Relaxed structures from a DFT study of P on In's site near the interface of HfO2 on In-terminated InP(001)

They can include metastable forms and reference structures, such as a clean host or a free molecule. Learned potentials proposed many of the starting structures, and made any amorphous part.

A periodic cell (H2Hf40In47O91P41, charge -2), relaxed in r2SCAN:
221
Lattice="11.8136 0 0 0 11.8136 0 -0.8021 0.7051 27.9106" pbc="T T T"
O 1.319 1.629 0.226
In 9.149 5.597 0.166
In 11.684 8.841 0.247
In 5.279 9.309 0.27
H 9.727 10.525 0.437
In 8.814 0.217 0.625
In 11.578 3.176 0.752
In 2.727 0.159 1.151
P 7.159 4.533 1.493
P 10.042 7.508 1.626
P 4.018 7.583 1.625
P 1.355 4.901 1.654
P 6.959 10.598 1.725
P 4.306 1.956 1.828
P 1.036 10.396 1.987
P 10.042 1.781 2.153
In 5.66 6.11 2.995
In 8.498 9.059 3.088
In 2.668 3.395 3.232
In 11.569 6.135 3.212
In 5.621 0.256 3.303
In 2.664 8.964 3.333
In 8.44 3.283 3.368
In 11.514 0.207 3.479
P 7.077 7.56 4.585
P 1.266 1.794 4.711
P 10.031 4.736 4.722
P 4.222 4.765 4.682
P 9.961 10.463 4.709
P 4.104 10.568 4.715
P 7.06 1.712 4.798
P 1.157 7.568 4.79
In 5.629 9.05 6.123
In 8.574 0.199 6.213
In 2.656 0.263 6.218
In 5.588 3.234 6.221
In 11.526 3.239 6.197
In 2.698 6.141 6.237
In 8.545 6.182 6.211
In 11.494 9.078 6.235
P 10.071 1.703 7.626
P 7.098 10.5 7.616
P 4.115 1.757 7.669
P 1.155 4.737 7.702
P 7.081 4.685 7.687
P 4.182 7.62 7.671
P 10.006 7.636 7.694
P 1.145 10.616 7.652
In 5.659 0.236 9.028
In 8.599 3.181 9.117
In 2.672 9.138 9.085
In 2.627 3.239 9.155
In 5.595 6.119 9.231
In 11.521 6.274 9.247
In 8.61 9.15 9.225
In 11.399 11.978 9.216
P 7.132 1.634 10.542
P 4.202 10.601 10.51
P 1.148 1.732 10.572
P 10.063 4.656 10.598
P 7.155 7.555 10.645
P 4.024 4.706 10.689
P 1.272 7.758 10.706
P 10.216 10.354 10.734
In 5.521 3.062 11.895
In 8.624 11.855 11.932
In 2.701 12.081 11.937
In 5.634 9.087 11.993
In -0.236 3.251 12.113
In 8.566 5.999 12.197
In 2.476 6.24 12.319
P 0.393 8.6 12.619
P 10.045 1.621 13.39
P 6.985 4.401 13.431
P 1.444 10.431 13.363
P 4.196 7.697 13.537
P 7.107 10.48 13.532
P 4.168 1.624 13.565
P 0.949 4.77 13.775
P 9.971 7.239 13.827
In 11.391 11.695 14.561
In 2.828 3.413 14.695
In 8.34 2.782 14.822
In 5.642 6.043 14.76
In 8.393 8.783 14.962
In 3.022 9.369 15.037
In 5.795 12.055 14.998
O 10.152 10.135 15.171
O 3.973 5.054 15.594
In 10.909 5.96 15.784
O 9.471 4.164 15.929
O 7.026 7.075 15.943
O 7.202 1.434 15.961
O 4.509 10.627 16.033
H 2.124 8.884 16.431
O -0.233 11.799 16.692
O 2.494 3.051 16.767
O -0.46 7.907 16.792
Hf 10.677 9.826 17.032
O 0.903 5.619 17.139
O 8.568 9.028 17.165
Hf 3.071 5.082 17.396
O 5.04 1.147 17.664
O 6.946 3.581 17.725
Hf 8.877 4.039 17.8
O 2.966 7.085 17.847
O 6.802 11.214 17.831
O 9.09 2.003 17.947
O 10.207 5.717 17.94
Hf 7.146 7.374 17.884
O -0.008 2.772 17.993
Hf 4.821 10.851 17.96
Hf 7.08 1.483 18.166
Hf 3.353 2.002 18.231
Hf 0.945 7.531 18.219
Hf 10.925 1.032 18.326
O 4.347 3.85 18.35
O 5.771 8.785 18.271
O 0.603 9.54 18.315
O 9.745 11.092 18.335
O 5.44 6.297 18.419
O 2.898 11.768 18.417
Hf 0.039 4.518 18.798
O 7.804 5.571 18.953
Hf 8.101 10.139 19.027
O 2.009 4.828 19.207
Hf 5.945 4.53 19.448
Hf 4.209 7.654 19.416
O 8.485 7.955 19.414
O 3.956 9.766 19.548
O 9.901 4.102 19.611
O 0.424 11.878 19.606
Hf 1.846 10.419 19.665
O 6.266 2.559 19.874
O -0.24 6.846 19.884
O 7.715 12.249 19.934
Hf 9.492 6.3 19.993
O 2.117 8.164 19.955
O 3.05 2.453 20.155
O 10.382 1.477 20.523
O 4.103 5.574 20.542
O 6.777 9.795 20.637
O 9.489 10.099 20.623
O 4.986 12.089 20.696
O 0.284 4.053 20.799
Hf 2.29 4.289 21.157
Hf 10.93 11.465 21.245
O 0.522 9.879 21.345
Hf 6.753 1.379 21.42
O 4.826 7.976 21.38
Hf 4.948 10.196 21.435
Hf 10.223 3.262 21.471
O 6.467 4.972 21.494
O 2.808 11.076 21.5
O 9.277 5.2 21.726
Hf 0.954 7.777 21.71
Hf 3.363 1.244 21.762
O 8.224 2.721 22.068
Hf 8.191 9.883 22.125
O 1.958 2.668 22.324
Hf 4.992 6.117 22.33
O 1.801 5.966 22.368
O 4.98 2.09 22.543
O 8.187 7.962 22.508
O 6.7 11.382 22.631
O 0.416 12.253 22.616
O 9.647 11.223 22.84
O -0.497 7.701 22.947
O 2.266 8.736 22.986
O 3.9 4.525 23.113
Hf 7.846 4.602 23.155
O -0.631 3.381 23.264
Hf 1.609 10.67 23.257
O 4.593 10.165 23.424
O 2.719 0.74 23.76
Hf 0.741 2.052 23.914
O 6.51 6.058 23.857
O 4.022 6.801 24.125
O 6.535 3.261 24.336
O 9.08 5.932 24.305
O 8.045 9.829 24.269
O -0.08 10.005 24.293
Hf 4.591 2.987 24.407
Hf 2.215 5.657 24.401
Hf 8.044 7.732 24.488
O 8.938 3.425 24.601
Hf 6.237 10.844 24.623
O 2.152 3.577 24.688
O 10.822 0.908 24.751
O 0.171 5.886 24.807
O 5.994 8.482 24.786
Hf 3.707 8.794 24.796
Hf 9.873 10.792 24.807
O 5.224 0.879 24.947
Hf -0.125 8.026 24.912
O 2.427 10.357 25.127
Hf 10.418 4.651 25.168
O 1.95 7.586 25.283
O 7.935 11.995 25.31
O 9.789 8.547 25.403
Hf 7.784 2.123 25.601
Hf 5.487 6.54 25.708
Hf 3.39 12.075 25.772
O 1.414 1.209 25.916
O -0.096 3.218 25.877
O 4.959 4.616 25.964
O 4.802 10.413 26.106
O 3.706 2.373 26.376
O 7.341 6.861 26.384
Hf -0.63 1.194 26.648
O 4.16 7.747 26.643
Hf 1.843 3.26 26.676
O 2.223 5.217 26.686
O 10.665 11.063 26.74
O 9.374 1.982 26.957
O 9.811 5.053 27.124
O 0.211 8.221 27.067
O 6.736 2.275 27.304
In 2.002 7.166 27.512
O 3.127 11.611 27.75
In 5.122 3.49 27.812

A periodic cell (H2Hf40In47O91P41, charge -2), relaxed in r2SCAN:
221
Lattice="11.8136 0 0 0 11.8136 0 -0.8021 0.7051 27.9106" pbc="T T T"
O 1.319 1.635 0.22
In 9.159 5.605 0.164
In 11.689 8.842 0.252
In 5.294 9.329 0.283
H 9.741 10.542 0.445
In 8.823 0.229 0.633
In 11.594 3.192 0.764
In 2.734 0.168 1.152
P 7.161 4.548 1.476
P 10.037 7.522 1.623
P 4.027 7.599 1.618
P 1.367 4.919 1.657
P 6.967 10.62 1.733
P 4.308 1.974 1.814
P 1.043 10.404 1.975
P 10.05 1.799 2.15
In 5.672 6.13 2.99
In 8.499 9.078 3.101
In 2.68 3.411 3.238
In 11.578 6.165 3.211
In 5.625 0.283 3.306
In 2.677 8.985 3.334
In 8.442 3.307 3.357
In 11.522 0.213 3.468
P 7.068 7.586 4.592
P 1.284 1.786 4.694
P 4.236 4.791 4.673
P 10.033 4.762 4.703
P 9.967 10.485 4.708
P 4.112 10.595 4.712
P 7.066 1.744 4.793
P 1.161 7.601 4.787
In 11.53 3.24 6.147
In 5.624 9.085 6.144
In 8.585 0.234 6.209
In 2.66 0.266 6.24
In 5.593 3.261 6.222
In 2.721 6.184 6.225
In 8.559 6.214 6.203
In 11.501 9.111 6.249
P 10.089 1.737 7.612
P 1.181 4.722 7.617
P 7.119 10.536 7.615
P 4.127 1.78 7.671
P 7.086 4.721 7.681
P 10.032 7.636 7.691
P 4.143 7.692 7.69
P 1.163 10.62 7.68
In 5.653 0.242 9.035
In 8.604 3.204 9.095
In 2.63 3.282 9.131
In 5.598 6.198 9.183
In -0.189 6.26 9.187
In 2.549 9.07 9.229
In 8.677 9.21 9.202
In 11.431 12.019 9.217
P 7.135 1.673 10.535
P 4.155 10.65 10.504
P 1.164 1.811 10.581
P 10.087 4.69 10.551
P 4.029 4.786 10.65
P 7.139 7.664 10.609
P 10.26 10.396 10.749
P 0.968 7.838 10.766
In 5.611 3.22 11.868
In 8.671 11.904 11.919
In 2.796 0.44 11.971
In 8.597 6.109 12.038
In 5.579 9.153 11.989
In -0.267 3.29 12.12
In 2.409 6.318 12.147
P 10.027 1.659 13.431
P 7.061 4.567 13.409
P 1.5 10.714 13.359
P 4.286 1.818 13.539
P 4.082 7.781 13.508
P 7.1 10.547 13.52
P 11.182 8.799 13.619
P 0.939 4.857 13.749
P 9.771 7.227 14.004
In -0.208 11.921 14.597
In 2.809 3.482 14.676
In 5.541 6.117 14.674
In 8.292 2.84 14.806
O 10.599 9.883 14.941
In 8.102 8.775 15.023
In 2.912 9.516 15.004
In 5.764 12.121 14.978
O 3.972 5.087 15.607
In 10.993 5.88 15.788
O 9.46 4.162 15.947
O 6.91 7.14 15.935
O 7.194 1.47 15.959
O 4.529 10.659 16.007
H 2.203 8.983 16.493
O -0.313 11.767 16.685
O 2.501 3.061 16.755
O -0.429 7.853 16.794
Hf 10.734 9.776 16.992
O 8.623 9.058 17.085
O 0.922 5.581 17.165
Hf 3.085 5.071 17.411
O 5.029 1.141 17.676
O 6.944 3.579 17.734
Hf 8.877 4.025 17.815
O 6.806 11.207 17.811
O 2.961 7.078 17.857
Hf 7.123 7.343 17.895
Hf 4.818 10.848 17.936
O 9.082 1.989 17.962
O 0.009 2.722 18.004
O 10.228 5.69 17.968
Hf 7.068 1.477 18.161
Hf 3.33 1.989 18.224
Hf 0.943 7.494 18.244
O 5.801 8.779 18.279
O 0.545 9.507 18.336
O 9.764 11.037 18.31
Hf 10.89 1.008 18.358
O 4.345 3.828 18.363
O 5.436 6.283 18.424
O 2.884 11.75 18.398
Hf 0.049 4.471 18.813
O 7.804 5.561 18.965
Hf 8.107 10.133 19.013
O 2.013 4.823 19.228
Hf 4.204 7.649 19.421
O 8.506 7.952 19.351
Hf 5.942 4.511 19.463
O 3.96 9.755 19.529
O 9.906 4.073 19.62
O 0.419 11.853 19.603
Hf 1.844 10.402 19.663
O 6.273 2.546 19.876
O -0.234 6.829 19.909
O 7.714 12.229 19.921
Hf 9.503 6.283 19.99
O 2.116 8.164 19.958
O 3.038 2.43 20.15
O 10.377 1.449 20.521
O 4.108 5.569 20.541
O 6.784 9.776 20.629
O 9.488 10.088 20.615
O 4.987 12.076 20.69
O 0.289 4.02 20.807
Hf 2.297 4.278 21.175
O 0.524 9.862 21.348
Hf 10.937 11.439 21.257
Hf 6.754 1.359 21.419
O 4.824 7.968 21.378
Hf 4.955 10.185 21.43
Hf 10.22 3.238 21.481
O 6.467 4.956 21.496
O 2.805 11.058 21.486
O 9.282 5.181 21.721
Hf 0.953 7.761 21.722
Hf 3.364 1.227 21.759
O 8.226 2.7 22.069
Hf 8.193 9.868 22.118
O 1.968 2.651 22.33
Hf 4.995 6.108 22.334
O 1.797 5.952 22.373
O 4.984 2.075 22.534
O 8.194 7.945 22.492
O 6.699 11.365 22.621
O 0.422 12.24 22.616
O 9.647 11.209 22.838
O -0.498 7.693 22.953
O 2.269 8.723 22.991
O 3.901 4.512 23.097
Hf 7.849 4.589 23.158
O -0.627 3.364 23.263
Hf 1.616 10.656 23.262
O 4.593 10.154 23.419
O 2.724 0.721 23.755
Hf 0.745 2.039 23.919
O 6.515 6.049 23.851
O 4.023 6.788 24.124
O 6.537 3.251 24.327
O 9.086 5.92 24.297
O 8.045 9.814 24.259
O -0.075 9.997 24.293
Hf 4.592 2.977 24.403
Hf 2.215 5.648 24.416
Hf 8.049 7.719 24.48
O 8.94 3.418 24.6
Hf 6.238 10.83 24.62
O 10.827 0.895 24.75
O 2.159 3.568 24.685
O 0.172 5.88 24.811
O 5.995 8.469 24.777
Hf 3.711 8.781 24.802
Hf 9.872 10.782 24.808
O 5.231 0.868 24.939
Hf -0.121 8.02 24.922
O 2.433 10.346 25.131
Hf 10.421 4.642 25.174
O 1.954 7.579 25.291
O 7.938 11.98 25.3
O 9.789 8.54 25.398
Hf 7.784 2.11 25.596
Hf 5.493 6.531 25.708
Hf 3.396 12.067 25.772
O 1.419 1.199 25.916
O -0.088 3.205 25.864
O 4.957 4.606 25.946
O 4.808 10.402 26.107
O 3.713 2.363 26.364
O 7.352 6.852 26.372
Hf -0.63 1.188 26.65
O 4.168 7.729 26.639
Hf 1.851 3.249 26.676
O 2.222 5.209 26.681
O 10.662 11.055 26.735
O 9.374 1.975 26.944
O 9.822 5.054 27.123
O 0.21 8.217 27.068
O 6.738 2.273 27.295
In 2 7.157 27.526
O 3.138 11.62 27.75
In 5.13 3.493 27.807

A periodic cell (H2Hf40In47O91P41, charge -1, net moment 1 μB), relaxed in r2SCAN:
221
Lattice="11.8136 0 0 0 11.8136 0 -0.8021 0.7051 27.9106" pbc="T T T"
O 1.324 1.615 0.23
In 9.141 5.586 0.165
In 11.657 8.82 0.232
In 5.263 9.262 0.24
H 9.621 10.477 0.294
In 8.772 0.176 0.604
In 11.54 3.13 0.736
In 2.719 0.133 1.144
P 7.147 4.51 1.493
P 10.023 7.489 1.638
P 3.996 7.556 1.631
P 1.32 4.855 1.655
P 6.926 10.557 1.732
P 4.298 1.928 1.839
P 1.024 10.361 1.974
P 10.015 1.719 2.145
In 5.629 6.068 2.987
In 8.45 9.015 3.094
In 2.636 3.353 3.226
In 11.542 6.091 3.208
In 5.598 0.219 3.305
In 8.411 3.224 3.349
In 2.631 8.927 3.33
In 11.49 0.147 3.461
P 7.016 7.524 4.605
P 1.243 1.724 4.698
P 4.194 4.725 4.684
P 9.994 4.679 4.714
P 9.924 10.42 4.708
P 4.077 10.53 4.717
P 7.035 1.674 4.811
P 1.125 7.528 4.793
In 2.647 0.225 6.217
In 11.483 3.149 6.15
In 5.553 3.194 6.221
In 2.672 6.103 6.226
In 8.489 6.115 6.182
In 5.557 9.01 6.151
In 11.448 9.032 6.219
In 8.54 11.96 6.21
P 10.036 1.645 7.642
P 1.157 4.609 7.632
P 7.041 10.475 7.629
P 1.13 10.557 7.638
P 4.097 1.717 7.694
P 7.034 4.643 7.707
P 4.08 7.606 7.726
P 9.975 7.552 7.66
In 8.542 3.113 9.123
In 11.473 6.075 9.111
In 8.51 9.011 9.144
In 5.602 11.999 9.078
In 11.545 0.232 9.173
In 2.614 3.198 9.176
In 5.548 6.114 9.22
In 2.567 9.117 9.189
P 7.105 1.582 10.588
P 10.027 4.579 10.575
P 0.949 7.677 10.649
P 10.125 10.403 10.559
P 4.116 10.591 10.571
P 1.192 1.709 10.66
P 3.963 4.741 10.704
P 7.087 7.541 10.668
P 10.844 8.463 11.535
In 5.536 3.124 11.932
In 5.554 9.073 12.016
In -0.268 3.228 12.119
In 8.62 6.036 12.133
In 8.611 11.851 12.07
In 2.665 12.026 12.132
In 2.408 6.249 12.306
P 10.044 1.628 13.447
P 7.011 4.504 13.428
P 1.294 10.387 13.385
P 7.077 10.432 13.549
P 4.216 1.673 13.573
P 4.083 7.746 13.587
P 0.935 4.748 13.783
P 10.088 7.276 13.762
In -0.346 11.752 14.634
In 2.85 3.431 14.723
In 8.331 2.857 14.828
In 5.617 6.122 14.76
In 8.463 8.815 14.971
In 5.822 12.087 15.015
In 2.915 9.517 15.078
O 10.145 10.201 15.198
O 3.988 5.073 15.597
In 10.979 5.992 15.81
O 7.229 1.474 15.947
O 9.485 4.244 15.909
O 7.08 7.143 15.887
O 4.521 10.672 16.005
H 2.265 9.007 16.599
O -0.201 11.815 16.749
O 2.51 3.074 16.783
O -0.394 7.949 16.757
O 0.937 5.642 17.147
Hf 10.697 9.863 17.054
O 8.606 9.033 17.164
Hf 3.109 5.104 17.419
O 5.061 1.166 17.654
O 6.978 3.61 17.711
Hf 8.909 4.07 17.797
O 6.82 11.237 17.806
O 9.107 2.035 17.939
O 10.238 5.752 17.935
O 2.988 7.102 17.858
Hf 7.181 7.396 17.862
Hf 4.837 10.869 17.943
O -0.023 2.812 17.981
Hf 7.1 1.51 18.163
Hf 3.376 2.018 18.238
Hf 0.972 7.559 18.232
O 5.812 8.805 18.261
O 9.748 11.125 18.342
Hf 10.934 1.066 18.36
O 4.379 3.86 18.353
O 5.463 6.314 18.379
O 0.579 9.553 18.366
O 2.918 11.784 18.409
Hf 0.062 4.547 18.809
O 7.831 5.596 18.943
Hf 8.104 10.163 19.027
O 2.036 4.836 19.213
Hf 5.972 4.558 19.445
Hf 4.242 7.673 19.414
O 8.49 7.973 19.409
O 3.984 9.784 19.535
O 9.919 4.139 19.615
O 0.45 11.908 19.623
Hf 1.868 10.444 19.669
O 6.295 2.587 19.864
O -0.216 6.859 19.885
O 7.721 12.266 19.921
Hf 9.507 6.325 20.006
O 2.144 8.188 19.958
O 3.071 2.47 20.16
O 10.392 1.495 20.525
O 4.138 5.606 20.522
O 6.791 9.813 20.633
O 9.498 10.115 20.62
O 4.998 12.113 20.689
O 0.304 4.065 20.803
Hf 2.312 4.301 21.166
Hf 10.945 11.475 21.249
Hf 6.765 1.401 21.416
O 4.843 7.998 21.381
O 0.538 9.895 21.352
Hf 4.964 10.219 21.431
Hf 10.237 3.285 21.476
O 6.486 4.996 21.491
O 2.825 11.089 21.498
O 9.294 5.222 21.733
Hf 0.976 7.794 21.711
Hf 3.379 1.258 21.766
O 8.236 2.742 22.062
Hf 8.203 9.896 22.124
O 1.972 2.68 22.326
Hf 5.006 6.136 22.33
O 1.82 5.982 22.366
O 4.999 2.107 22.541
O 8.201 7.974 22.507
O 6.713 11.402 22.621
O 0.426 12.267 22.619
O 9.661 11.228 22.84
O -0.482 7.711 22.94
O 2.285 8.75 22.988
O 3.911 4.536 23.093
Hf 7.856 4.618 23.158
O -0.615 3.397 23.266
Hf 1.619 10.684 23.258
O 4.608 10.186 23.419
O 2.73 0.751 23.759
Hf 0.755 2.063 23.915
O 6.517 6.07 23.859
O 4.028 6.807 24.131
O 6.549 3.278 24.343
O 9.087 5.948 24.313
O 8.045 9.844 24.268
O -0.068 10.016 24.296
Hf 4.605 3.001 24.409
Hf 2.221 5.667 24.402
Hf 8.045 7.746 24.488
O 8.956 3.437 24.59
Hf 6.245 10.872 24.616
O 10.831 0.917 24.748
O 2.171 3.588 24.693
O 0.182 5.896 24.804
O 5.996 8.485 24.777
Hf 3.72 8.809 24.783
Hf 9.879 10.802 24.806
O 5.226 0.9 24.941
Hf -0.119 8.036 24.906
O 2.44 10.368 25.125
Hf 10.428 4.663 25.167
O 1.958 7.599 25.287
O 7.949 12.022 25.29
O 9.794 8.567 25.399
Hf 7.807 2.143 25.605
Hf 5.489 6.554 25.711
Hf 3.398 12.085 25.774
O 1.424 1.22 25.913
O -0.086 3.231 25.884
O 4.963 4.626 25.962
O 4.818 10.431 26.097
O 3.713 2.381 26.39
O 7.342 6.877 26.388
Hf -0.62 1.195 26.644
Hf 1.846 3.269 26.683
O 2.229 5.225 26.693
O 4.173 7.782 26.652
O 10.672 11.067 26.746
O 9.393 2.001 26.964
O 9.798 5.045 27.125
O 0.195 8.202 27.067
O 6.737 2.267 27.304
In 1.994 7.169 27.505
O 3.125 11.589 27.745
In 5.118 3.48 27.808

A periodic cell (H2Hf40In47O91P41, charge -1, net moment 1 μB), relaxed in r2SCAN:
221
Lattice="11.8136 0 0 0 11.8136 0 -0.8021 0.7051 27.9106" pbc="T T T"
O 1.318 1.629 0.223
In 9.134 5.601 0.175
In 11.66 8.822 0.223
In 5.262 9.272 0.247
H 9.512 10.491 0.152
In 8.723 0.174 0.607
In 11.516 3.121 0.742
In 2.709 0.139 1.141
P 7.131 4.524 1.493
P 10.002 7.521 1.632
P 3.981 7.567 1.631
P 1.293 4.855 1.656
P 4.278 1.942 1.837
P 6.898 10.565 1.766
P 1.002 10.378 1.971
P 9.982 1.709 2.142
In 5.603 6.076 3
In 8.422 9.022 3.125
In 2.606 3.355 3.235
In 11.521 6.114 3.199
In 5.556 0.23 3.326
In 2.604 8.938 3.331
In 8.389 3.231 3.351
In 11.463 0.154 3.476
P 6.97 7.539 4.63
P 1.211 1.733 4.719
P 4.154 4.74 4.694
P 9.961 4.718 4.697
P 9.904 10.424 4.727
P 4.029 10.541 4.734
P 6.999 1.692 4.811
P 1.097 7.542 4.796
In 11.453 3.201 6.138
In 8.501 0.158 6.209
In 5.511 3.203 6.225
In 2.638 6.124 6.244
In 8.462 6.137 6.196
In 5.495 9.021 6.186
In 11.429 9.038 6.246
In 2.588 0.21 6.253
P 9.994 1.698 7.59
P 7.008 10.481 7.631
P 4.048 1.725 7.694
P 1.11 4.652 7.661
P 6.989 4.667 7.701
P 9.941 7.573 7.691
P 1.072 10.557 7.702
P 3.995 7.638 7.781
In 8.484 3.109 9.089
In 5.547 11.993 9.066
In 11.403 0.248 9.17
In 2.566 3.206 9.177
In 5.513 6.142 9.214
In 11.413 6.095 9.163
In 8.528 9.099 9.177
In 2.428 9.086 9.315
P 7.03 1.609 10.561
P 1.139 1.709 10.641
P 9.986 4.538 10.569
P 7.077 7.567 10.647
P 10.089 10.463 10.6
P 4.084 10.567 10.578
P 3.952 4.733 10.695
P 0.856 7.578 10.861
In 5.509 3.134 11.921
In 5.552 9.077 12.033
In 8.569 11.891 11.976
In -0.287 3.221 12.134
In 8.536 5.98 12.065
In 2.676 12.075 12.088
In 2.442 6.18 12.326
P 11.191 8.611 12.26
P 10 1.627 13.425
P 6.983 4.502 13.438
P 7.099 10.443 13.528
P 1.369 10.479 13.461
P 4.23 1.67 13.58
P 4.078 7.74 13.598
P 10.083 7.181 13.668
P 0.945 4.709 13.817
In -0.378 11.786 14.623
In 8.329 2.868 14.825
In 2.866 3.404 14.754
In 5.624 6.139 14.768
In 8.496 8.822 14.93
In 5.848 12.075 15.009
In 2.963 9.508 15.114
O 10.201 10.151 15.155
O 4.01 5.061 15.602
In 11.071 5.947 15.782
O 7.14 7.154 15.848
O 7.24 1.477 15.945
O 9.502 4.267 15.883
O 4.562 10.664 16.024
H 2.285 9.01 16.625
O -0.347 7.925 16.712
O -0.195 11.804 16.728
O 2.542 3.07 16.812
Hf 10.727 9.84 17.032
O 8.651 9.018 17.131
O 0.997 5.633 17.151
Hf 3.165 5.104 17.437
O 5.096 1.16 17.669
O 7.021 3.61 17.703
Hf 8.954 4.067 17.778
Hf 7.227 7.395 17.836
O 6.862 11.235 17.8
O 9.139 2.029 17.92
O 10.295 5.74 17.911
O 3.027 7.105 17.861
O -0.009 2.806 17.965
Hf 4.878 10.871 17.958
Hf 7.133 1.51 18.16
Hf 1.008 7.551 18.219
Hf 10.957 1.054 18.348
Hf 3.412 2.01 18.256
O 5.498 6.307 18.345
O 5.866 8.8 18.262
O 9.779 11.105 18.327
O 4.424 3.848 18.365
O 0.59 9.539 18.356
O 2.947 11.778 18.41
Hf 0.104 4.536 18.804
O 7.875 5.601 18.916
Hf 8.135 10.153 19.023
O 2.076 4.828 19.219
Hf 6.017 4.563 19.435
Hf 4.284 7.667 19.413
O 8.531 7.973 19.386
O 4.018 9.777 19.532
O 9.952 4.144 19.603
O 0.473 11.898 19.61
Hf 1.892 10.435 19.663
O 6.335 2.593 19.859
O -0.183 6.853 19.874
O 2.171 8.19 19.949
O 7.75 12.266 19.92
Hf 9.549 6.32 19.99
O 3.098 2.47 20.169
O 10.416 1.492 20.512
O 4.177 5.632 20.504
O 6.815 9.814 20.625
O 9.519 10.114 20.617
O 5.021 12.115 20.678
O 0.334 4.058 20.797
Hf 2.339 4.299 21.174
Hf 10.967 11.474 21.243
O 0.561 9.895 21.344
Hf 6.789 1.403 21.411
O 4.871 8.006 21.387
Hf 4.989 10.221 21.432
Hf 10.259 3.282 21.466
O 6.516 5.006 21.481
O 2.847 11.086 21.49
O 9.322 5.228 21.719
Hf 1.001 7.795 21.704
Hf 3.402 1.254 21.771
O 8.26 2.747 22.055
Hf 8.22 9.904 22.123
O 1.995 2.676 22.328
Hf 5.031 6.141 22.326
O 1.838 5.983 22.363
O 5.023 2.103 22.539
O 8.212 7.984 22.508
O 6.723 11.4 22.613
O 0.444 12.266 22.613
O 9.678 11.232 22.834
O -0.46 7.717 22.931
O 2.306 8.752 22.985
O 3.932 4.534 23.069
Hf 7.882 4.628 23.149
O -0.594 3.389 23.246
Hf 1.638 10.685 23.256
O 4.622 10.195 23.421
O 2.741 0.746 23.758
Hf 0.769 2.067 23.912
O 6.535 6.073 23.854
O 4.041 6.806 24.127
O 6.571 3.287 24.338
O 9.106 5.96 24.305
O 8.054 9.855 24.272
O -0.053 10.024 24.293
Hf 4.626 3.006 24.407
Hf 2.233 5.671 24.402
Hf 8.056 7.756 24.488
O 8.981 3.452 24.578
Hf 6.255 10.888 24.615
O 10.845 0.921 24.744
O 2.193 3.595 24.69
O 0.193 5.901 24.802
O 6.004 8.485 24.774
Hf 3.737 8.811 24.782
Hf 9.891 10.812 24.802
O 5.229 0.909 24.937
Hf -0.106 8.044 24.897
O 2.456 10.368 25.125
Hf 10.435 4.68 25.185
O 1.969 7.604 25.284
O 7.963 12.052 25.258
O 9.808 8.575 25.391
Hf 7.835 2.165 25.606
Hf 5.501 6.557 25.709
Hf 3.405 12.09 25.776
O 1.435 1.226 25.916
O -0.068 3.238 25.863
O 4.971 4.628 25.95
O 4.834 10.441 26.103
O 3.723 2.387 26.392
O 7.354 6.878 26.383
Hf -0.615 1.207 26.641
O 4.185 7.783 26.649
Hf 1.854 3.274 26.681
O 2.236 5.231 26.694
O 10.665 11.081 26.749
O 9.415 2.041 26.961
O 9.795 5.06 27.128
O 0.2 8.208 27.061
O 6.739 2.276 27.295
In 2 7.175 27.503
O 3.122 11.595 27.747
In 5.117 3.487 27.807
